Relaxed structures: Pm-3m KMgH3(110) on P-3m1 BaMg2Bi2(10-11)

4 cells of KMgH3(110) on 2 of BaMg2Bi2(10-11), with [1-1-2] along [2-1-1-3]; the film is strained by +4.9% and −4.0% in the plane and +0.7% along its normal. The learned potential PET-MAD placed the film on the substrate, for up to three pairs of terminations. DFT then relaxed up to 6 Å on each side of the interface, with the rest of the substrate held and the rest of the film rigid, and the same atoms of each slab alone.

The interface (12 Ba, 24 Bi, 84 H, 28 K and 52 Mg atoms), relaxed in r2SCAN+rVV10:
200
Lattice="2.4302 9.2601 0 -9.721 0 0 0 0 56" pbc="T T F"
Mg -7.295 4.896 7.439
Mg -2.434 4.896 7.439
Bi -4.862 6.357 7.729
Bi -0.002 6.357 7.729
Ba -7.292 8.946 8.016
Ba -2.431 8.946 8.016
Bi -7.293 2.222 8.259
Bi -2.432 2.222 8.259
Mg -4.862 3.629 9.16
Mg -0.002 3.629 9.16
Mg -4.859 6.782 10.664
Mg 0.001 6.782 10.664
Bi -7.291 8.273 11.518
Bi -2.431 8.273 11.518
Ba -7.291 1.607 11.8
Ba -2.43 1.607 11.8
Bi -4.861 4.191 12.057
Bi 0 4.191 12.057
Mg -7.291 5.658 12.883
Mg -2.43 5.658 12.883
Mg -7.291 8.728 14.467
Mg -2.43 8.728 14.467
Bi -7.291 0.936 15.293
Bi -2.43 0.936 15.293
Ba -4.86 3.52 15.549
Ba 0 3.52 15.549
Bi -7.291 6.104 15.806
Bi -2.43 6.104 15.806
Mg -4.861 7.572 16.632
Mg 0 7.572 16.632
Mg -7.291 1.382 18.216
Mg -2.43 1.382 18.216
Bi -4.86 2.849 19.042
Bi 0 2.849 19.042
Ba -7.291 5.433 19.299
Ba -2.43 5.433 19.299
Bi -4.86 8.017 19.555
Bi 0 8.017 19.555
Mg -4.861 0.225 20.381
Mg 0 0.225 20.381
Mg -4.86 3.295 21.965
Mg 0 3.295 21.965
Bi -7.291 4.763 22.791
Bi -2.43 4.763 22.791
Ba -4.86 7.335 23.052
Ba 0.001 7.337 23.072
Bi -4.849 0.678 23.279
Bi 0.009 0.673 23.293
Mg -7.277 2.139 24.153
Mg -2.412 2.135 24.168
Mg -7.302 5.28 25.72
Mg -2.419 5.275 25.712
Bi -4.887 6.709 26.587
Ba -4.896 0.004 26.696
Bi -0.055 6.76 26.66
Ba -7.252 9.219 26.737
Bi -7.25 2.54 27.117
Bi -2.355 2.498 27.162
Mg -4.77 4.008 27.524
Mg 0.05 4.074 27.552
H -2.904 8.991 29.177
H 1.923 8.987 29.189
H 0.448 4.271 29.328
H -4.521 4.401 29.303
K -3.666 6.707 30.132
K -0.509 9.034 30.184
K 0.023 2.014 30.349
K -6.824 4.412 30.301
Mg -6.241 0.797 30.398
Mg -3.441 3.346 30.412
H -1.94 4.535 30.421
H -5.427 9.018 30.422
H -4.826 2.055 30.462
Mg -0.267 5.477 30.51
H 1.251 6.652 30.487
Mg -7.052 7.968 30.51
H -7.307 2.11 31.677
H -2.377 2.075 31.656
H -6.037 6.687 31.657
H -1.222 6.786 31.656
H -4.265 4.373 31.88
H 0.54 4.394 31.912
H -3.042 9.031 31.869
H 1.84 9.017 31.895
Mg -1.523 0.923 33.208
K -4.866 2.081 33.207
H 0.003 2.067 33.203
Mg -8.214 3.24 33.213
H -6.711 4.421 33.185
K -1.857 4.403 33.223
Mg -5.155 5.546 33.179
H -3.64 6.707 33.191
K 1.21 6.711 33.247
Mg -2.134 7.884 33.168
K -5.441 9.032 33.22
H -0.605 9.033 33.185
H -7.286 2.079 34.6
H -2.442 2.094 34.593
H -4.268 4.403 34.635
H 0.606 4.386 34.645
H -6.084 6.725 34.586
H -1.207 6.706 34.583
H -3.036 9.024 34.63
H 1.81 9.034 34.639
Mg -6.384 0.926 36.039
H -4.865 2.084 36.039
K -0.005 2.084 36.039
Mg -3.346 3.241 36.039
K -6.688 4.399 36.039
H -1.827 4.399 36.039
Mg -0.308 5.556 36.039
K -3.65 6.714 36.039
H 1.21 6.714 36.039
Mg -6.992 7.871 36.039
H -5.473 9.029 36.039
K -0.612 9.029 36.039
H -7.295 2.084 37.454
H -2.435 2.084 37.454
H -4.257 4.399 37.454
H 0.603 4.399 37.454
H -6.08 6.714 37.454
H -1.22 6.714 37.454
H -3.042 9.029 37.454
H 1.818 9.029 37.454
Mg -1.524 0.926 38.868
K -4.865 2.084 38.868
H -0.005 2.084 38.868
Mg -8.207 3.241 38.868
H -6.688 4.399 38.868
K -1.827 4.399 38.868
Mg -5.169 5.556 38.868
H -3.65 6.714 38.868
K 1.21 6.714 38.868
Mg -2.131 7.871 38.868
K -5.473 9.029 38.868
H -0.612 9.029 38.868
H -7.295 2.084 40.283
H -2.435 2.084 40.283
H -4.257 4.399 40.283
H 0.603 4.399 40.283
H -6.08 6.714 40.283
H -1.22 6.714 40.283
H -3.042 9.029 40.283
H 1.818 9.029 40.283
Mg -6.384 0.926 41.698
H -4.865 2.084 41.698
K -0.005 2.084 41.698
Mg -3.346 3.241 41.698
K -6.688 4.399 41.698
H -1.827 4.399 41.698
Mg -0.308 5.556 41.698
K -3.65 6.714 41.698
H 1.21 6.714 41.698
Mg -6.992 7.871 41.698
H -5.473 9.029 41.698
K -0.612 9.029 41.698
H -7.295 2.084 43.112
H -2.435 2.084 43.112
H -4.257 4.399 43.112
H 0.603 4.399 43.112
H -6.08 6.714 43.112
H -1.22 6.714 43.112
H -3.042 9.029 43.112
H 1.818 9.029 43.112
Mg -1.526 0.926 44.548
K -4.846 2.055 44.502
H -0.018 2.098 44.515
Mg -8.209 3.241 44.548
H -6.701 4.413 44.515
K -1.808 4.37 44.502
Mg -5.171 5.556 44.548
H -3.663 6.728 44.515
K 1.23 6.685 44.502
Mg -2.133 7.871 44.548
K -5.453 9 44.502
H -0.625 9.043 44.515
H -7.283 2.066 45.831
H -4.245 4.381 45.831
H -1.207 6.697 45.831
H 1.831 9.011 45.831
H -2.416 2.046 46.022
H 0.622 4.361 46.022
H -6.061 6.676 46.022
H -3.023 8.991 46.022
Mg -6.498 1.067 47.261
H -4.743 1.915 47.294
Mg -3.46 3.382 47.261
H -1.705 4.231 47.294
Mg -0.422 5.697 47.261
H 1.333 6.545 47.294
Mg -7.105 8.012 47.261
H -5.35 8.861 47.294
K 0.013 2.079 47.564
K -6.67 4.394 47.564
K -3.632 6.709 47.564
K -0.595 9.024 47.564
H -7.27 2.051 48.579
H -4.232 4.367 48.579
H -1.195 6.682 48.579
H 1.843 8.997 48.579

The strained slab of Pm-3m KMgH3(110) alone (84 H, 28 K and 28 Mg atoms), relaxed in r2SCAN+rVV10:
140
Lattice="2.4302 9.2601 0 -9.721 0 0 0 0 33.6" pbc="T T F"
H -4.278 4.402 7.09
H 0.607 4.381 7.092
H -3.037 9.008 7.093
H 1.796 9.038 7.092
K -6.695 4.391 8.116
K -3.653 6.704 8.139
K -0.62 9.024 8.12
K -0.011 2.078 8.15
Mg -6.237 0.725 8.434
H -4.873 2.078 8.445
Mg -3.508 3.43 8.434
H -1.838 4.401 8.419
Mg -0.161 5.357 8.434
H 1.2 6.711 8.444
Mg -7.154 8.062 8.433
H -5.483 9.03 8.419
H -7.317 2.102 9.596
H -2.428 2.058 9.591
H -6.073 6.687 9.589
H -1.242 6.732 9.597
H -4.271 4.411 9.864
H 0.602 4.378 9.866
H -3.045 9.007 9.867
H 1.805 9.042 9.865
Mg -1.536 0.93 11.138
H -0.01 2.08 11.149
Mg -8.204 3.229 11.136
H -6.694 4.397 11.148
Mg -5.181 5.56 11.137
Mg -2.129 7.859 11.136
H -0.62 9.028 11.147
K -4.87 2.077 11.179
K -1.832 4.396 11.175
H -3.656 6.709 11.15
K 1.204 6.711 11.178
K -5.478 9.025 11.174
H -7.289 2.067 12.539
H -2.449 2.093 12.538
H -6.095 6.723 12.538
H -1.213 6.697 12.539
H -4.269 4.404 12.585
H 0.607 4.385 12.586
H -3.038 9.015 12.586
H 1.806 9.034 12.586
Mg -6.386 0.922 13.978
H -4.867 2.079 13.978
K -0.006 2.079 13.978
Mg -3.348 3.237 13.978
K -6.69 4.394 13.978
H -1.829 4.394 13.978
Mg -0.31 5.552 13.978
K -3.652 6.709 13.978
H 1.209 6.709 13.978
Mg -6.993 7.867 13.978
H -5.474 9.024 13.978
K -0.614 9.024 13.978
H -7.297 2.079 15.393
H -2.437 2.079 15.393
H -4.259 4.394 15.393
H 0.601 4.394 15.393
H -6.082 6.709 15.393
H -1.221 6.709 15.393
H -3.044 9.024 15.393
H 1.816 9.024 15.393
Mg -1.525 0.922 16.808
K -4.867 2.079 16.808
H -0.006 2.079 16.808
Mg -8.208 3.237 16.808
H -6.69 4.394 16.808
K -1.829 4.394 16.808
Mg -5.171 5.552 16.808
H -3.652 6.709 16.808
K 1.209 6.709 16.808
Mg -2.133 7.867 16.808
K -5.474 9.024 16.808
H -0.614 9.024 16.808
H -7.297 2.079 18.222
H -2.437 2.079 18.222
H -4.259 4.394 18.222
H 0.601 4.394 18.222
H -6.082 6.709 18.222
H -1.221 6.709 18.222
H -3.044 9.024 18.222
H 1.816 9.024 18.222
Mg -6.386 0.922 19.637
H -4.867 2.079 19.637
K -0.006 2.079 19.637
Mg -3.348 3.237 19.637
K -6.69 4.394 19.637
H -1.829 4.394 19.637
Mg -0.31 5.552 19.637
K -3.652 6.709 19.637
H 1.209 6.709 19.637
Mg -6.993 7.867 19.637
H -5.474 9.024 19.637
K -0.614 9.024 19.637
H -7.297 2.079 21.052
H -2.437 2.079 21.052
H -4.259 4.394 21.052
H 0.601 4.394 21.052
H -6.082 6.709 21.052
H -1.221 6.709 21.052
H -3.044 9.024 21.052
H 1.816 9.024 21.052
K -4.848 2.05 22.441
K -1.81 4.365 22.441
K 1.228 6.68 22.441
K -5.455 8.995 22.441
Mg -1.527 0.921 22.488
H -0.02 2.094 22.454
Mg -8.211 3.236 22.488
H -6.703 4.409 22.454
Mg -5.173 5.552 22.488
H -3.665 6.724 22.454
Mg -2.135 7.867 22.488
H -0.627 9.039 22.454
H -7.284 2.062 23.77
H -4.246 4.377 23.77
H -1.209 6.692 23.77
H 1.829 9.007 23.77
H -2.417 2.042 23.961
H 0.621 4.357 23.961
H -6.063 6.672 23.961
H -3.025 8.987 23.961
Mg -6.5 1.062 25.201
H -4.745 1.911 25.233
Mg -3.462 3.378 25.201
H -1.707 4.226 25.233
Mg -0.424 5.693 25.201
H 1.331 6.541 25.233
Mg -7.107 8.008 25.201
H -5.352 8.856 25.233
K 0.011 2.075 25.504
K -6.672 4.39 25.504
K -3.634 6.705 25.504
K -0.596 9.02 25.504
H -7.272 2.047 26.518
H -4.234 4.362 26.518
H -1.196 6.677 26.518
H 1.842 8.992 26.518
